Relaxed surfaces of VLiO4H2 (C2/c)

Miller indices refer to the conventional cell with roughly a = 9.9 Å, b = 6.1 Å, c = 5.1 Å, beta = 110.1°. A slab's termination, or an adsorbate's site, needn't be the most stable one. Unless it was free, the lattice is the bulk crystal's, which may come from another functional.

A (100) slab (12 H, 6 Li, 24 O and 6 V atoms), relaxed in r2SCAN+rVV10:
48
Lattice="5.0639 0 0 0 5.9421 0 0 0 27.8226" pbc="T T F"
H 2.811 0.75 7.313
H 0.279 5.192 7.313
O 0.556 2.078 8.164
O 3.088 3.864 8.164
O 2.879 0.68 8.268
O 0.347 5.262 8.268
Li 3.788 2.187 9.248
Li 1.256 3.755 9.248
V 1.233 1.074 9.256
V 3.765 4.869 9.256
O 4.706 0.665 10.226
O 2.174 5.277 10.226
O 1.953 2.123 10.318
O 4.485 3.819 10.318
H 4.829 0.689 11.206
H 2.297 5.253 11.206
H 2.337 2.281 11.951
H 4.869 3.661 11.951
O 0.146 0.871 12.834
O 2.678 5.071 12.834
O 2.453 2.308 12.931
O 4.985 3.634 12.931
Li 3.377 0.799 13.911
V 0.845 1.914 13.911
V 3.377 4.028 13.911
Li 0.845 5.143 13.911
O 4.301 2.308 14.892
O 1.769 3.634 14.892
O 1.544 0.871 14.989
O 4.076 5.071 14.989
H 4.417 2.281 15.872
H 1.885 3.661 15.872
H 1.924 0.689 16.617
H 4.456 5.253 16.617
O 4.801 2.123 17.504
O 2.269 3.819 17.504
O 2.048 0.665 17.596
O 4.579 5.277 17.596
V 0.456 1.074 18.567
Li 2.966 2.187 18.574
Li 0.434 3.755 18.574
V 2.988 4.869 18.567
O 3.875 0.68 19.555
O 1.343 5.262 19.555
O 1.134 2.078 19.659
O 3.666 3.864 19.659
H 3.942 0.75 20.51
H 1.411 5.192 20.51
